Relaxed structures from a DFT study of an adlayer of EtCp on Ru(10-15)

They can include metastable forms and reference structures, such as a clean host or a free molecule. Learned potentials proposed many of the starting structures, and made any amorphous part.

A slab (C35H45Ru100), relaxed in rev-vdW-DF2 with the first 50 atoms held:
180
Lattice="14.2115 0 0 -6.4626 11.9131 0 0 0 27.5" pbc="T T F"
Ru 7.378 0.919 6
Ru 6.086 3.301 6
Ru 4.793 5.684 6
Ru 3.501 8.067 6
Ru 2.208 10.449 6
Ru 0.273 0.148 6.134
Ru -1.02 2.53 6.134
Ru -2.312 4.913 6.134
Ru -3.605 7.296 6.134
Ru -4.897 9.678 6.134
Ru 4.793 1.058 6.803
Ru 3.501 3.441 6.803
Ru 2.208 5.824 6.803
Ru 0.916 8.206 6.803
Ru -0.377 10.589 6.803
Ru 11.899 0.287 6.937
Ru 10.607 2.67 6.937
Ru 9.314 5.053 6.937
Ru 8.022 7.435 6.937
Ru 6.729 9.818 6.937
Ru 2.208 1.198 7.607
Ru 0.916 3.581 7.607
Ru -0.377 5.963 7.607
Ru -1.669 8.346 7.607
Ru -2.962 10.729 7.607
Ru 9.314 0.427 7.741
Ru 8.022 2.81 7.741
Ru 6.729 5.192 7.741
Ru 5.437 7.575 7.741
Ru 4.144 9.957 7.741
Ru -0.377 1.338 8.41
Ru -1.669 3.72 8.41
Ru -2.962 6.103 8.41
Ru -4.254 8.485 8.41
Ru -5.547 10.868 8.41
Ru 6.729 0.567 8.544
Ru 5.437 2.949 8.544
Ru 4.144 5.332 8.544
Ru 2.852 7.714 8.544
Ru 1.559 10.097 8.544
Ru 11.25 1.477 9.214
Ru 9.957 3.86 9.214
Ru 8.665 6.242 9.214
Ru 7.372 8.625 9.214
Ru 6.08 11.008 9.214
Ru 4.144 0.706 9.348
Ru 2.852 3.089 9.348
Ru 1.559 5.471 9.348
Ru 0.267 7.854 9.348
Ru -1.026 10.237 9.348
Ru 8.67 1.621 10.004
Ru 7.38 4.014 10.011
Ru 6.085 6.38 10.028
Ru 4.793 8.768 10.009
Ru 3.496 11.149 10.021
Ru 1.566 0.857 10.126
Ru 0.271 3.23 10.123
Ru -1.017 5.62 10.123
Ru -2.312 7.998 10.128
Ru -3.598 10.386 10.127
Ru 6.083 1.762 10.783
Ru 4.799 4.143 10.773
Ru 3.501 6.523 10.788
Ru 2.209 8.905 10.765
Ru 0.918 11.291 10.78
Ru 11.89 3.367 10.93
Ru 9.291 8.125 10.947
Ru 8.015 10.518 10.929
Ru 13.178 0.971 10.963
Ru 10.588 5.731 10.958
Ru 3.475 1.889 11.636
Ru 2.149 4.258 11.603
Ru 0.883 6.652 11.637
Ru -0.419 9.034 11.608
Ru -1.693 11.421 11.643
Ru 10.583 1.111 11.697
Ru 9.283 3.504 11.713
Ru 8.021 5.895 11.715
Ru 6.695 8.269 11.714
Ru 5.42 10.651 11.71
Ru 0.873 2.033 12.333
Ru -0.39 4.425 12.312
Ru -1.691 6.775 12.313
Ru -2.993 9.187 12.334
Ru -4.259 11.581 12.31
Ru 7.965 1.276 12.446
Ru 4.108 8.402 12.449
Ru 6.71 3.604 12.457
Ru 2.806 10.783 12.548
Ru 5.428 6.012 12.586
Ru 12.576 2.233 13.118
Ru 10.031 7.02 13.148
Ru 8.674 9.391 13.115
Ru 5.456 1.434 13.208
Ru 4.122 3.769 13.223
Ru 11.306 4.562 13.177
Ru 2.839 6.172 13.239
Ru 1.486 8.557 13.223
Ru 7.429 11.723 13.171
Ru 0.257 11.009 13.278
H -1.502 8.731 14.636
H 7.705 4.146 14.702
H -2.928 6.525 14.662
C 2.786 11.291 14.722
H 10.026 0.129 14.847
C 5.894 5.321 14.834
C 5.282 6.611 14.779
C 3.043 9.877 14.829
H 3.165 0.272 14.876
H 7.969 5.879 14.851
H 5.837 7.537 14.917
H 4.039 9.44 14.931
H 9.566 2.673 14.959
C 10.605 2.991 15.025
C 11.739 2.093 15.087
H 1.806 2.369 15.07
C 4.842 4.331 15.136
C 3.847 6.484 15.097
C -3.312 7.471 15.14
C 7.692 9.499 15.063
C 6.787 10.655 15.082
C 1.375 11.53 15.119
C -1.302 2.934 15.184
C 3.582 5.06 15.238
C 7.327 5.056 15.216
C 1.821 9.197 15.232
C -5.187 10.026 15.173
H 5.708 10.591 15.211
H 7.657 1.759 15.315
C -1.737 4.326 15.288
C 11.035 4.32 15.324
C 0.798 10.232 15.344
C -5.269 11.462 15.308
H 11.661 1.048 15.379
H 0.218 5.16 15.363
C -2.286 8.485 15.356
H 7.409 8.49 15.363
C 7.568 11.825 15.374
H -0.313 2.651 15.531
H -1.05 6.375 15.502
H -4.305 9.501 15.505
C 2.395 0.365 15.673
H 5.06 3.442 15.733
H 2.7 4.661 15.739
H 10.397 5.096 15.733
H 3.344 7.228 15.715
H 13.66 0.836 15.796
C -0.775 5.358 15.809
H 1.793 8.293 15.844
C 7.415 0.846 15.891
H -0.142 10.069 15.872
H 6.313 0.84 15.995
C 2.145 1.833 15.975
H 3.074 2.315 16.313
C 10.178 7.369 16.389
H -3.612 11.778 16.55
H 9.327 6.723 16.591
C -2.429 8.979 16.641
C 7.458 4.874 16.737
H 1.395 1.963 16.772
H 8.494 4.634 17.021
H 6.819 4.053 17.095
H -1.827 9.76 17.11
H 9.167 0.962 17.195
C 8.07 0.909 17.279
C -0.685 5.311 17.343
H 7.155 5.789 17.269
C -3.518 8.292 17.288
H -0.383 4.314 17.701
H 0.05 6.045 17.709
H 7.733 1.796 17.835
H -1.659 5.559 17.791
H 7.82 0.015 17.871
C -4.007 8.557 18.679
H -4.321 9.614 18.767
H 9.303 7.951 18.867
H -2.046 8.864 19.596
H -2.653 7.202 19.723
C -2.952 8.26 19.754
H -3.335 8.481 20.76

A slab (C35H45Ru100), relaxed in rev-vdW-DF2 with the first 50 atoms held:
180
Lattice="14.2115 0 0 -6.4626 11.9131 0 0 0 27.5" pbc="T T F"
Ru 7.378 0.919 6
Ru 6.086 3.301 6
Ru 4.793 5.684 6
Ru 3.501 8.067 6
Ru 2.208 10.449 6
Ru 0.273 0.148 6.134
Ru -1.02 2.53 6.134
Ru -2.312 4.913 6.134
Ru -3.605 7.296 6.134
Ru -4.897 9.678 6.134
Ru 4.793 1.058 6.803
Ru 3.501 3.441 6.803
Ru 2.208 5.824 6.803
Ru 0.916 8.206 6.803
Ru -0.377 10.589 6.803
Ru 11.899 0.287 6.937
Ru 10.607 2.67 6.937
Ru 9.314 5.053 6.937
Ru 8.022 7.435 6.937
Ru 6.729 9.818 6.937
Ru 2.208 1.198 7.607
Ru 0.916 3.581 7.607
Ru -0.377 5.963 7.607
Ru -1.669 8.346 7.607
Ru -2.962 10.729 7.607
Ru 9.314 0.427 7.741
Ru 8.022 2.81 7.741
Ru 6.729 5.192 7.741
Ru 5.437 7.575 7.741
Ru 4.144 9.957 7.741
Ru -0.377 1.338 8.41
Ru -1.669 3.72 8.41
Ru -2.962 6.103 8.41
Ru -4.254 8.485 8.41
Ru -5.547 10.868 8.41
Ru 6.729 0.567 8.544
Ru 5.437 2.949 8.544
Ru 4.144 5.332 8.544
Ru 2.852 7.714 8.544
Ru 1.559 10.097 8.544
Ru 11.25 1.477 9.214
Ru 9.957 3.86 9.214
Ru 8.665 6.242 9.214
Ru 7.372 8.625 9.214
Ru 6.08 11.008 9.214
Ru 4.144 0.706 9.348
Ru 2.852 3.089 9.348
Ru 1.559 5.471 9.348
Ru 0.267 7.854 9.348
Ru -1.026 10.237 9.348
Ru 8.676 1.616 10.01
Ru 7.377 4.004 10.001
Ru 6.082 6.385 10.007
Ru 4.789 8.768 10.01
Ru 3.5 11.153 10.02
Ru 1.573 0.85 10.122
Ru 0.276 3.233 10.128
Ru -1.01 5.617 10.118
Ru -2.303 8.006 10.139
Ru -3.598 10.38 10.139
Ru 6.079 1.757 10.783
Ru 4.789 4.137 10.768
Ru 3.496 6.534 10.777
Ru 2.207 8.906 10.763
Ru 0.916 11.28 10.758
Ru 11.88 3.373 10.949
Ru 10.602 5.753 10.926
Ru 9.295 8.127 10.942
Ru 8.015 10.519 10.921
Ru 13.176 0.973 10.955
Ru 2.157 4.261 11.609
Ru 0.906 6.668 11.647
Ru -0.393 9.03 11.643
Ru -1.713 11.414 11.637
Ru 10.594 1.119 11.716
Ru 3.48 1.884 11.652
Ru 9.288 3.502 11.704
Ru 8.002 5.891 11.692
Ru 6.696 8.262 11.702
Ru 5.401 10.64 11.741
Ru 0.866 2.057 12.326
Ru -0.401 4.39 12.328
Ru -1.666 6.8 12.318
Ru -2.996 9.157 12.34
Ru -4.272 11.576 12.341
Ru 6.697 3.641 12.438
Ru 7.989 1.232 12.475
Ru 5.435 6.019 12.533
Ru 4.057 8.429 12.469
Ru 2.801 10.725 12.482
Ru 12.583 2.206 13.089
Ru 10.028 6.923 13.125
Ru 8.671 9.374 13.115
Ru 7.418 11.735 13.149
Ru 4.12 3.788 13.215
Ru 11.305 4.599 13.158
Ru 2.881 6.18 13.246
Ru 0.233 10.928 13.249
Ru 5.474 1.427 13.273
Ru 1.519 8.547 13.315
C 8.355 1.427 14.617
H 9.285 1.984 14.712
C 5.935 5.339 14.716
C 5.407 6.665 14.691
H 7 5.121 14.802
H 6.01 7.568 14.777
C 1.826 11.912 14.848
C -5.106 11.621 14.934
H 2.183 0.421 14.965
C 7.039 1.966 14.963
C 9.807 4.684 15.039
C -4.947 10.164 15.042
H 2.704 11.272 14.976
H 11.563 2.238 15.102
H 8.994 3.963 15.068
C 4.863 4.412 15.113
C 9.603 6.133 15.097
C 3.986 6.596 15.066
C -3.294 6.728 15.141
H 1.522 7.328 15.065
C -2.323 5.618 15.159
C 7.937 9.617 15.193
H 5.049 9.837 15.162
C -0.005 0.045 15.263
H 6.894 3.002 15.257
C 11.186 4.372 15.298
C 3.648 5.2 15.277
C 6.99 10.736 15.257
C 0.511 11.568 15.307
C 6.185 0.883 15.367
H -1.26 5.738 15.373
H -4.02 9.703 15.38
H 4.109 1.477 15.484
H 8.684 6.586 15.473
H -3.06 7.713 15.542
C 1.227 8.33 15.482
H 5.043 11.556 15.541
H -0.344 1.011 15.637
H 1.516 5.104 15.627
H 3.513 7.391 15.637
H 7.711 8.637 15.617
C 5.578 10.613 15.746
C 11.77 3.085 15.816
H 5.047 3.55 15.754
H -0.94 7.806 15.825
H -1.345 3.204 15.863
H 0.27 10.668 15.874
H -2.191 10.863 15.87
H 2.39 3.618 15.979
C 4.884 1.013 16.132
C 2.453 4.717 16.067
C -0.038 8.268 16.215
H 3.201 9.21 16.175
C 2.167 8.965 16.403
C -2.093 11.602 16.68
H 5.03 1.731 16.962
H 10.136 2.493 17.142
C 11.221 2.669 17.188
C 5.534 10.293 17.249
H -3.075 11.728 17.158
H -1.397 11.189 17.421
H 11.701 1.743 17.538
C 2.532 5.141 17.541
C 0.137 8.801 17.476
H -2.713 8.905 17.541
H 5.972 9.306 17.46
H 2.507 6.237 17.635
C 1.506 9.267 17.569
H 4.501 10.292 17.625
H 6.104 11.041 17.822
H 11.408 3.459 17.931
H 3.461 4.777 18.006
H -2.189 7.259 17.955
H 1.681 4.732 18.107
C -2.224 8.297 18.318
H 1.932 9.774 18.437
C -0.825 8.82 18.629
H -0.893 9.844 19.042
H -2.863 8.322 19.212
H -0.389 8.219 19.45

A slab (C49H63Ru100), relaxed in rev-vdW-DF2 with the first 50 atoms held:
212
Lattice="14.2115 0 0 -6.4626 11.9131 0 0 0 27.5" pbc="T T F"
Ru 7.378 0.919 6
Ru 6.086 3.301 6
Ru 4.793 5.684 6
Ru 3.501 8.067 6
Ru 2.208 10.449 6
Ru 0.273 0.148 6.134
Ru -1.02 2.53 6.134
Ru -2.312 4.913 6.134
Ru -3.605 7.296 6.134
Ru -4.897 9.678 6.134
Ru 4.793 1.058 6.803
Ru 3.501 3.441 6.803
Ru 2.208 5.824 6.803
Ru 0.916 8.206 6.803
Ru -0.377 10.589 6.803
Ru 11.899 0.287 6.937
Ru 10.607 2.67 6.937
Ru 9.314 5.053 6.937
Ru 8.022 7.435 6.937
Ru 6.729 9.818 6.937
Ru 2.208 1.198 7.607
Ru 0.916 3.581 7.607
Ru -0.377 5.963 7.607
Ru -1.669 8.346 7.607
Ru -2.962 10.729 7.607
Ru 9.314 0.427 7.741
Ru 8.022 2.81 7.741
Ru 6.729 5.192 7.741
Ru 5.437 7.575 7.741
Ru 4.144 9.957 7.741
Ru -0.377 1.338 8.41
Ru -1.669 3.72 8.41
Ru -2.962 6.103 8.41
Ru -4.254 8.485 8.41
Ru -5.547 10.868 8.41
Ru 6.729 0.567 8.544
Ru 5.437 2.949 8.544
Ru 4.144 5.332 8.544
Ru 2.852 7.714 8.544
Ru 1.559 10.097 8.544
Ru 11.25 1.477 9.214
Ru 9.957 3.86 9.214
Ru 8.665 6.242 9.214
Ru 7.372 8.625 9.214
Ru 6.08 11.008 9.214
Ru 4.144 0.706 9.348
Ru 2.852 3.089 9.348
Ru 1.559 5.471 9.348
Ru 0.267 7.854 9.348
Ru -1.026 10.237 9.348
Ru 8.665 1.626 10.025
Ru 7.375 4.001 9.997
Ru 6.069 6.379 9.991
Ru 4.785 8.766 10.005
Ru 3.497 11.145 9.991
Ru 1.572 0.857 10.126
Ru 0.278 3.236 10.125
Ru -1.021 5.615 10.129
Ru -2.312 7.99 10.101
Ru -3.598 10.381 10.112
Ru 6.069 1.742 10.796
Ru 4.773 4.129 10.779
Ru 3.494 6.53 10.77
Ru 2.191 8.893 10.778
Ru 0.895 11.286 10.793
Ru 13.18 0.99 10.932
Ru 9.302 8.126 10.938
Ru 8.008 10.505 10.949
Ru 11.87 3.366 10.953
Ru 10.587 5.755 10.967
Ru 2.192 4.251 11.639
Ru 0.891 6.643 11.624
Ru -0.411 9.017 11.644
Ru -1.677 11.426 11.628
Ru 10.595 1.109 11.691
Ru 3.502 1.877 11.663
Ru 9.311 3.531 11.714
Ru 8.001 5.905 11.666
Ru 6.711 8.252 11.69
Ru 5.444 10.648 11.701
Ru 0.903 2.011 12.341
Ru -0.417 4.434 12.319
Ru -1.703 6.814 12.331
Ru -3.027 9.171 12.347
Ru -4.248 11.526 12.347
Ru 5.369 6.013 12.437
Ru 2.786 10.776 12.441
Ru 8.031 1.243 12.52
Ru 6.632 3.634 12.461
Ru 4.098 8.38 12.538
Ru 12.569 2.186 13.138
Ru 11.354 4.674 13.173
Ru 2.827 6.115 13.221
Ru 10.001 7.002 13.166
Ru 8.54 9.255 13.172
Ru 7.436 11.754 13.151
Ru 4.123 3.819 13.296
Ru 1.584 8.559 13.306
Ru 0.22 10.886 13.294
Ru 5.507 1.427 13.383
H 9.316 4.026 13.867
C 8.46 3.304 13.985
H 6.889 7.193 14.228
C 4.519 9.843 14.317
C -2.774 10.092 14.291
H 5.542 10.225 14.253
C -3.367 11.451 14.334
C 8.739 1.98 14.529
C 7.17 3.749 14.507
C 3.365 10.722 14.474
C 7.821 7.581 14.646
C 0.569 1.424 14.723
H 1.647 1.605 14.701
H 9.776 1.663 14.655
C -1.348 10.173 14.684
C 4.161 0.47 14.769
H 12.007 3.934 14.783
H 6.977 4.775 14.824
C 4.175 8.522 14.756
H 3.503 11.751 14.796
C -0.418 2.489 14.905
H -3.325 9.329 14.861
H -4.273 11.522 14.937
H 2.723 5.726 15.047
C 8.946 6.733 15.023
C 2.284 9.875 15.002
C -1.094 11.584 15.006
H -0.135 3.529 15.072
C 3.527 4.885 15.123
H 8.872 5.649 15.105
H -0.4 5.903 15.104
H 4.914 7.834 15.163
H 0.061 8.567 15.201
C -0.004 0.209 15.29
C 6.647 2.627 15.301
C -2.435 4.923 15.309
C 2.775 8.542 15.254
C 7.946 8.828 15.34
H 3.899 1.283 15.458
C 7.685 1.684 15.459
C 12.604 1.874 15.453
H -1.62 8.207 15.456
H 7.105 9.49 15.533
H 5.385 6.092 15.624
C -0.884 9.02 15.56
H 1.453 10.281 15.578
C 12.888 0.51 15.74
H 1.945 3.371 15.714
H -5.889 11.292 15.678
C -1.229 5.621 15.758
H -0.425 11.847 15.815
H 11.786 2.409 15.934
C 2.904 3.825 15.936
C 4.689 5.312 15.918
H 5.824 2.734 16.008
C 9.723 7.504 15.967
C 9.112 8.734 16.197
H 10.045 4.148 16.547
C 10.996 4.682 16.518
H 2.817 6.799 16.542
H -3.603 7.128 16.473
C 2.385 7.807 16.521
H 1.863 11.793 16.483
H 1.295 7.689 16.591
H 5.817 10.537 16.607
H 4.559 11.772 16.583
C 7.871 0.856 16.696
C 5.639 11.617 16.728
H -3.95 10.436 16.87
C -0.76 9.41 17.037
C 3.649 3.649 17.081
C 4.759 4.578 17.08
C -1.313 5.808 17.116
H 6.907 0.683 17.2
H 9.77 1.808 17.241
H 7.279 5.948 17.154
H 0.095 10.078 17.227
C -4.706 9.724 17.256
H -1.666 9.937 17.375
H -5.586 10.336 17.516
C -2.546 5.223 17.603
C 8.784 1.605 17.68
H -0.631 8.519 17.668
H 4.005 8.666 17.712
H -0.564 6.282 17.753
C 2.909 8.559 17.758
H 2.476 9.568 17.835
H 3.428 2.942 17.883
H 8.341 2.57 17.963
H 6.036 6.873 18.026
C 6.655 5.962 18.062
C 12.472 0.123 18.164
H 6.427 3.812 18.188
C 5.781 4.712 18.171
H 12.256 1.19 18.328
H -3.267 8.472 18.327
H 7.08 11.878 18.36
C -4.172 9.061 18.53
H 8.93 1.01 18.595
H 2.661 8.009 18.679
H 9.21 4.573 18.826
H 7.332 6.047 18.924
H 5.434 11.448 18.895
C 11.257 5.277 19.044
H 9.287 8.382 18.958
H 5.257 4.707 19.143
H 10.372 3.303 19.27
H -3.223 6.32 19.302
H -3.917 9.819 19.286
C 10.104 4.358 19.43
H -2.073 5.048 19.669
H 9.832 4.484 20.488

A slab (C49H63Ru100), relaxed in rev-vdW-DF2 with the first 50 atoms held:
212
Lattice="14.2115 0 0 -6.4626 11.9131 0 0 0 27.5" pbc="T T F"
Ru 7.378 0.919 6
Ru 6.086 3.301 6
Ru 4.793 5.684 6
Ru 3.501 8.067 6
Ru 2.208 10.449 6
Ru 0.273 0.148 6.134
Ru -1.02 2.53 6.134
Ru -2.312 4.913 6.134
Ru -3.605 7.296 6.134
Ru -4.897 9.678 6.134
Ru 4.793 1.058 6.803
Ru 3.501 3.441 6.803
Ru 2.208 5.824 6.803
Ru 0.916 8.206 6.803
Ru -0.377 10.589 6.803
Ru 11.899 0.287 6.937
Ru 10.607 2.67 6.937
Ru 9.314 5.053 6.937
Ru 8.022 7.435 6.937
Ru 6.729 9.818 6.937
Ru 2.208 1.198 7.607
Ru 0.916 3.581 7.607
Ru -0.377 5.963 7.607
Ru -1.669 8.346 7.607
Ru -2.962 10.729 7.607
Ru 9.314 0.427 7.741
Ru 8.022 2.81 7.741
Ru 6.729 5.192 7.741
Ru 5.437 7.575 7.741
Ru 4.144 9.957 7.741
Ru -0.377 1.338 8.41
Ru -1.669 3.72 8.41
Ru -2.962 6.103 8.41
Ru -4.254 8.485 8.41
Ru -5.547 10.868 8.41
Ru 6.729 0.567 8.544
Ru 5.437 2.949 8.544
Ru 4.144 5.332 8.544
Ru 2.852 7.714 8.544
Ru 1.559 10.097 8.544
Ru 11.25 1.477 9.214
Ru 9.957 3.86 9.214
Ru 8.665 6.242 9.214
Ru 7.372 8.625 9.214
Ru 6.08 11.008 9.214
Ru 4.144 0.706 9.348
Ru 2.852 3.089 9.348
Ru 1.559 5.471 9.348
Ru 0.267 7.854 9.348
Ru -1.026 10.237 9.348
Ru 8.665 1.626 10.025
Ru 7.373 4 9.997
Ru 6.069 6.378 9.99
Ru 4.785 8.766 10.005
Ru 3.497 11.145 9.993
Ru 1.572 0.857 10.126
Ru 0.277 3.235 10.125
Ru -1.02 5.615 10.13
Ru -2.311 7.99 10.099
Ru -3.597 10.383 10.113
Ru 6.071 1.742 10.795
Ru 4.772 4.129 10.779
Ru 3.494 6.529 10.768
Ru 2.191 8.893 10.778
Ru 0.895 11.287 10.793
Ru 13.181 0.989 10.934
Ru 9.304 8.127 10.936
Ru 11.871 3.366 10.954
Ru 10.589 5.757 10.967
Ru 8.009 10.504 10.954
Ru 2.192 4.25 11.637
Ru 0.891 6.646 11.624
Ru -0.409 9.018 11.643
Ru -1.674 11.428 11.632
Ru 10.597 1.11 11.69
Ru 3.501 1.878 11.661
Ru 9.309 3.531 11.714
Ru 8 5.902 11.666
Ru 6.711 8.25 11.688
Ru 5.445 10.647 11.7
Ru 0.905 2.012 12.341
Ru -0.417 4.437 12.322
Ru -1.697 6.811 12.33
Ru -3.021 9.177 12.339
Ru 5.371 6.011 12.435
Ru 2.79 10.775 12.443
Ru -4.246 11.527 12.351
Ru 8.033 1.243 12.527
Ru 6.622 3.622 12.461
Ru 4.098 8.379 12.537
Ru 12.572 2.187 13.141
Ru 11.358 4.679 13.166
Ru 2.827 6.113 13.216
Ru 9.995 7.005 13.16
Ru 8.535 9.255 13.174
Ru 7.441 11.758 13.156
Ru 4.121 3.819 13.296
Ru 1.588 8.559 13.312
Ru 0.228 10.886 13.296
Ru 5.502 1.415 13.378
H 9.304 3.981 13.826
C 8.454 3.253 13.972
H 6.771 7.289 14.236
H 5.569 10.179 14.249
C 4.54 9.813 14.316
C -2.748 10.082 14.284
C -3.346 11.438 14.338
C 7.17 3.702 14.51
C 3.399 10.712 14.468
C 8.758 1.952 14.555
C 7.73 7.634 14.629
C 0.573 1.437 14.725
H 1.651 1.619 14.701
H 9.8 1.643 14.658
C -1.326 10.161 14.691
C 4.18 0.456 14.78
H 11.969 3.911 14.785
H 6.97 4.735 14.8
C 4.173 8.501 14.76
H -3.302 9.307 14.833
H 3.556 11.739 14.788
C -0.42 2.498 14.91
C 8.838 6.734 14.939
H -4.255 11.505 14.938
H 8.726 5.653 15.006
H 2.774 5.772 15.047
C 2.305 9.886 15.003
C -1.074 11.569 15.021
H -0.145 3.542 15.07
C 3.541 4.897 15.118
H 4.893 7.795 15.168
H 0.083 8.542 15.172
C 0.007 0.218 15.292
C -2.6 4.856 15.322
C 2.774 8.545 15.258
C 6.689 2.608 15.361
H -0.599 5.908 15.447
H -1.601 8.18 15.423
C 7.928 8.853 15.351
H 3.916 1.27 15.467
C 7.734 1.681 15.527
C 12.61 1.876 15.464
C -0.862 8.989 15.544
H 7.131 9.553 15.584
H 1.481 10.313 15.575
C 12.897 0.513 15.744
H 1.906 3.422 15.657
H 5.426 6.044 15.671
H -5.868 11.309 15.684
C 9.695 7.459 15.848
H -0.394 11.841 15.82
H 11.784 2.403 15.944
C 2.873 3.846 15.906
C 4.7 5.28 15.941
C -1.496 5.568 15.967
H 5.858 2.716 16.058
C 9.133 8.707 16.136
H 9.752 3.976 16.275
H -3.627 7.048 16.316
C 10.682 4.532 16.396
H 2.81 6.803 16.547
C 2.388 7.816 16.53
H 5.728 10.534 16.534
H 1.299 7.705 16.612
H 1.961 11.814 16.552
H 4.571 11.858 16.636
C 5.641 11.615 16.722
C 7.934 0.86 16.767
H -3.79 10.293 16.836
C -0.729 9.341 17.03
C 3.59 3.632 17.061
C 4.725 4.529 17.094
H 7.385 5.595 17.167
C -4.608 9.647 17.208
H 0.118 10.016 17.228
H 6.968 0.648 17.253
C -1.774 5.682 17.31
H 9.799 1.859 17.361
H -1.639 9.843 17.392
H -5.43 10.33 17.473
C 11.169 5.033 17.586
H -0.581 8.435 17.635
H 4.031 8.648 17.708
C 8.809 1.627 17.778
H 3.334 2.92 17.848
C 2.933 8.56 17.761
H 2.518 9.577 17.84
H 6.249 6.718 17.945
H 8.337 2.579 18.062
C 6.748 5.741 18.053
H -1.143 6.16 18.062
C 12.564 0.005 18.161
C 5.725 4.616 18.208
H 6.253 3.648 18.309
H -3.299 8.243 18.26
H 7.16 11.654 18.304
H 12.453 1.075 18.39
C -4.142 8.915 18.473
H 8.951 1.025 18.689
H 2.683 8.015 18.685
H 9.505 4.563 18.836
C 10.544 4.913 18.942
H 7.41 5.796 18.929
H 9.253 8.305 18.888
H 5.503 11.343 18.884
H 5.176 4.74 19.16
H -3.819 9.633 19.241
H 10.489 5.909 19.418
H 11.331 2.944 19.452
C 11.316 3.962 19.869
H -1.852 4.287 19.989
H 10.855 3.917 20.868
